Relaxed structures: Cmcm CaAg(001) on Fm-3m NaCl(100)

2 cells of CaAg(001) on 3 of NaCl(100), with [100] along [011]; the film is strained by +4.4% and −1.4% in the plane and −1.7% along its normal. The learned potential PET-MAD placed the film on the substrate, for up to three pairs of terminations. DFT then relaxed up to 6 Å on each side of the interface, with the rest of the substrate held and the rest of the film rigid, and the same atoms of each slab alone.

The interface (10 Ag, 10 Ca, 21 Cl and 21 Na atoms), relaxed in r2SCAN+rVV10:
62
Lattice="3.9255 0 0 0 11.7764 0 0 0 43.2" pbc="T T F"
Cl 1.966 1.96 7.234
Cl 1.966 5.886 7.234
Cl 1.966 9.811 7.234
Na 0.003 -0.001 7.34
Na 0.003 3.925 7.34
Na 0.003 7.85 7.34
Na 1.974 1.968 10.048
Na 1.974 5.893 10.048
Na 1.974 9.819 10.048
Cl 0.003 -0.001 10.079
Cl 0.003 3.925 10.079
Cl 0.003 7.85 10.079
Na 0 0 12.847
Cl 1.963 1.963 12.847
Na 0 3.925 12.847
Cl 1.963 5.888 12.847
Na 0 7.851 12.847
Cl 1.963 9.814 12.847
Cl 0 0 15.622
Na 1.963 1.963 15.622
Cl 0 3.925 15.622
Na 1.963 5.888 15.622
Cl 0 7.851 15.622
Na 1.963 9.814 15.622
Na 0 0 18.398
Cl 1.963 1.963 18.398
Na 0 3.925 18.398
Cl 1.963 5.888 18.398
Na 0 7.851 18.398
Cl 1.963 9.814 18.398
Na 1.971 1.956 21.078
Cl 3.924 3.958 21.115
Na 1.959 5.895 21.233
Cl 0.021 11.73 21.159
Na 1.983 9.797 21.284
Cl 0.007 7.846 21.41
Cl 1.981 1.984 23.733
Na 3.895 3.77 23.818
Na 0.083 0.196 23.896
Cl 1.897 5.669 24.151
Cl 2.151 9.998 24.302
Na 3.838 7.704 24.386
Ag 3.534 2.11 26.932
Ca 1.613 4.744 26.952
Ca 3.262 10.44 27.006
Ag 1.376 7.94 27.14
Ca 1.496 1.364 29.178
Ag 3.498 3.884 29.168
Ag 1.397 9.777 29.237
Ca 3.411 7.184 29.297
Ag 3.43 2.154 31.491
Ca 1.47 4.722 31.491
Ag 1.467 8.042 31.491
Ca 3.432 10.61 31.491
Ca 1.469 1.335 33.766
Ag 3.433 3.901 33.769
Ca 3.432 7.223 33.766
Ag 1.471 9.79 33.769
Ag 3.431 2.084 35.973
Ca 1.468 4.664 35.966
Ag 1.468 7.972 35.973
Ca 3.43 10.552 35.966

The strained slab of Cmcm CaAg(001) alone (10 Ag and 10 Ca atoms), relaxed in r2SCAN+rVV10:
20
Lattice="3.9255 0 0 0 11.7764 0 0 0 22.4" pbc="T T F"
Ag 3.46 2.069 6.724
Ca 1.498 4.626 6.736
Ag 1.498 7.957 6.724
Ca 3.461 10.514 6.736
Ca 1.497 1.31 8.938
Ag 3.461 3.859 8.92
Ca 3.46 7.198 8.938
Ag 1.498 9.747 8.92
Ag 3.459 2.131 11.205
Ca 1.499 4.699 11.205
Ag 1.496 8.019 11.205
Ca 3.462 10.587 11.205
Ca 1.498 1.312 13.48
Ag 3.463 3.879 13.482
Ca 3.461 7.201 13.48
Ag 1.5 9.767 13.482
Ag 3.46 2.061 15.687
Ca 1.497 4.641 15.679
Ag 1.497 7.949 15.687
Ca 3.459 10.529 15.679
